Relaxed structures: I4/mcm Ta2Si(101) on Fm-3m Al(100)

4 cells of Ta2Si(101) on 12 of Al(100), with [10-1] along [010]; the film is strained by +0.0% and −3.0% in the plane and +1.2% along its normal. The learned potential PET-MAD placed the film on the substrate, for up to three pairs of terminations. DFT then relaxed up to 6 Å on each side of the interface, with the rest of the substrate held and the rest of the film rigid, and the same atoms of each slab alone.

The interface (72 Al, 24 Si and 48 Ta atoms), relaxed in r2SCAN+rVV10:
144
Lattice="-5.6254 5.6254 0 -8.4381 -8.4381 0 0 0 35.84" pbc="T T F"
Al -9.847 -4.223 6.774
Al -7.034 -4.223 6.774
Al -4.221 -4.222 6.774
Al -12.659 -1.41 6.774
Al -9.847 -1.41 6.774
Al -7.034 -1.41 6.774
Al -4.221 -1.41 6.774
Al -1.409 -1.41 6.774
Al -7.034 1.403 6.774
Al -4.221 1.403 6.774
Al -1.409 1.403 6.774
Al -4.221 4.216 6.774
Al -8.441 -5.627 8.804
Al -5.628 -5.627 8.804
Al -11.253 -2.814 8.804
Al -8.441 -2.814 8.804
Al -5.628 -2.814 8.804
Al -2.815 -2.814 8.804
Al -8.441 -0.002 8.804
Al -5.628 -0.002 8.804
Al -2.815 -0.002 8.804
Al -0.003 -0.002 8.804
Al -5.628 2.811 8.804
Al -2.815 2.811 8.804
Al -7.032 -7.032 10.818
Al -9.845 -4.219 10.818
Al -7.032 -4.219 10.818
Al -4.219 -4.219 10.818
Al -9.845 -1.407 10.818
Al -7.032 -1.407 10.818
Al -4.219 -1.407 10.818
Al -1.407 -1.407 10.818
Al -7.032 1.406 10.818
Al -4.219 1.406 10.818
Al -1.407 1.406 10.818
Al -4.219 4.219 10.818
Al -11.282 -2.813 12.744
Al -8.396 -5.639 12.784
Al -5.625 -5.599 12.809
Al -8.379 -2.829 12.81
Al -2.823 -2.819 12.838
Al -8.381 -0.01 12.815
Al -2.847 -0.019 12.819
Al -5.656 2.807 12.809
Al -2.839 2.818 12.776
Al -5.632 5.614 12.828
Al -5.633 -2.794 12.853
Al -5.63 0.005 12.882
Al -9.827 -1.512 14.616
Al -9.838 -6.999 14.717
Al -9.84 -4.269 14.674
Al -12.589 -4.086 14.839
Al -9.858 1.309 14.784
Al -4.246 1.587 14.81
Al -7.02 4.169 14.833
Al -6.959 -6.924 14.887
Al -4.272 -1.532 14.921
Al -7.06 -4.156 14.95
Al -7.03 -1.344 15.048
Al -7.118 1.443 14.975
Al -2.806 0.051 16.436
Al -8.415 -8.218 16.781
Al -8.743 -5.503 16.782
Al -10.598 -3.031 16.84
Al -5.488 3.149 16.841
Al -9.41 -0.434 16.867
Al -5.328 -3.566 17.001
Al -5.526 0.422 16.972
Al -2.583 -2.437 17.689
Al -7.241 -1.751 17.845
Al -3.027 2.379 17.835
Al -12.1 -1.034 17.863
Ta -12.38 -3.592 18.831
Ta -7.38 -4.224 18.885
Ta -8.058 0.718 18.913
Ta -3.249 -0.048 18.993
Si -9.935 -4.511 19.068
Si -10.595 0.441 19.147
Si -6.485 4.586 19.08
Ta -8.913 -6.895 19.328
Ta -9.618 -1.957 19.341
Si -5.728 -0.345 19.278
Ta -5.411 2.218 19.436
Ta -4.681 -2.658 19.524
Ta -7.207 -1.733 20.822
Ta -12.089 -1.012 20.762
Ta -2.932 2.505 20.786
Ta -7.847 3.204 20.819
Si -6.113 -4.097 21.128
Si -11.026 -3.372 21.063
Si -1.854 0.145 21.122
Si -6.808 0.83 21.159
Ta -8.68 -4.428 21.42
Ta -5.148 4.713 21.42
Ta -4.436 -0.204 21.539
Ta -9.369 0.492 21.471
Ta -8.9 -6.863 22.765
Ta -4.705 -2.67 22.781
Ta -9.62 -1.963 22.765
Ta -5.394 2.285 22.775
Si -7.259 -2.994 23.102
Si -12.175 -2.278 23.074
Si -3.013 1.261 23.103
Si -7.95 1.944 23.106
Ta -6.232 -5.357 23.419
Ta -11.155 -4.631 23.402
Ta -2.017 -1.122 23.425
Ta -6.943 -0.432 23.439
Ta -8.705 -4.411 24.722
Ta -4.486 -0.192 24.722
Ta -9.408 0.511 24.722
Ta -5.189 4.73 24.722
Si -7.656 -6.773 25.07
Si -3.437 -2.554 25.07
Si -8.359 -1.85 25.07
Si -4.14 2.369 25.07
Ta -5.99 -2.913 25.423
Ta -10.912 -2.21 25.423
Ta -1.771 1.306 25.423
Ta -6.693 2.009 25.423
Ta -6.218 -5.345 26.71
Ta -11.141 -4.642 26.71
Ta -1.999 -1.126 26.71
Ta -6.922 -0.423 26.71
Si -8.8 -5.667 27.005
Si -4.581 -1.448 27.005
Si -9.503 -0.745 27.005
Si -5.284 3.474 27.005
Ta -8.425 -3.127 27.368
Ta -13.347 -2.424 27.368
Ta -4.206 1.092 27.368
Ta -9.129 1.795 27.368
Ta -5.972 -2.925 28.568
Ta -10.895 -2.222 28.568
Ta -1.753 1.294 28.568
Ta -6.676 1.997 28.568
Ta -7.367 -5.667 29.11
Ta -3.148 -1.448 29.11
Ta -8.07 -0.745 29.11
Ta -3.851 3.474 29.11
Si -9.775 -4.57 29.202
Si -5.556 -0.351 29.202
Si -10.479 0.352 29.202
Si -6.259 4.571 29.202

The strained slab of I4/mcm Ta2Si(101) alone (24 Si and 48 Ta atoms), relaxed in r2SCAN+rVV10:
72
Lattice="-5.6254 5.6254 0 -8.4381 -8.4381 0 0 0 24" pbc="T T F"
Si -9.954 -4.556 6.854
Ta -7.438 -4.122 6.938
Ta -12.36 -3.417 6.938
Si -5.735 -0.337 6.854
Ta -3.219 0.098 6.938
Si -10.657 0.366 6.854
Ta -8.141 0.802 6.938
Si -6.438 4.585 6.854
Ta -8.872 -6.906 7.45
Ta -4.653 -2.687 7.45
Ta -9.575 -1.984 7.45
Ta -5.356 2.235 7.449
Ta -7.139 -1.733 8.669
Ta -12.061 -1.029 8.669
Ta -2.92 2.487 8.669
Ta -7.842 3.19 8.669
Si -6.061 -4.105 9.051
Si -10.983 -3.401 9.051
Si -1.842 0.114 9.051
Si -6.764 0.817 9.051
Ta -8.642 -4.455 9.327
Ta -4.422 -0.236 9.326
Ta -9.345 0.467 9.326
Ta -5.125 4.686 9.326
Ta -8.88 -6.888 10.692
Ta -4.66 -2.668 10.692
Ta -9.582 -1.965 10.692
Ta -5.363 2.254 10.692
Si -7.225 -3.014 10.987
Si -12.147 -2.311 10.987
Si -3.006 1.205 10.987
Si -7.928 1.908 10.987
Ta -6.202 -5.384 11.335
Ta -11.124 -4.681 11.335
Ta -1.983 -1.165 11.335
Ta -6.905 -0.462 11.335
Ta -8.673 -4.457 12.631
Ta -4.454 -0.237 12.631
Ta -9.376 0.466 12.631
Ta -5.157 4.685 12.631
Si -7.624 -6.818 12.98
Si -3.405 -2.599 12.98
Si -8.327 -1.896 12.98
Si -4.108 2.323 12.98
Ta -5.957 -2.959 13.332
Ta -10.88 -2.256 13.332
Ta -1.738 1.26 13.332
Ta -6.661 1.964 13.332
Ta -6.186 -5.391 14.619
Ta -11.108 -4.688 14.619
Ta -1.967 -1.172 14.619
Ta -6.889 -0.469 14.619
Si -8.768 -5.713 14.915
Si -4.549 -1.494 14.915
Si -9.471 -0.79 14.915
Si -5.252 3.429 14.915
Ta -8.393 -3.173 15.277
Ta -13.315 -2.47 15.277
Ta -4.174 1.046 15.277
Ta -9.096 1.75 15.277
Ta -5.94 -2.97 16.477
Ta -10.862 -2.267 16.477
Ta -1.721 1.249 16.477
Ta -6.643 1.952 16.477
Ta -7.334 -5.713 17.019
Ta -3.115 -1.494 17.019
Ta -8.038 -0.791 17.019
Ta -3.818 3.428 17.019
Si -9.743 -4.615 17.112
Si -5.524 -0.396 17.112
Si -10.446 0.307 17.112
Si -6.227 4.526 17.112
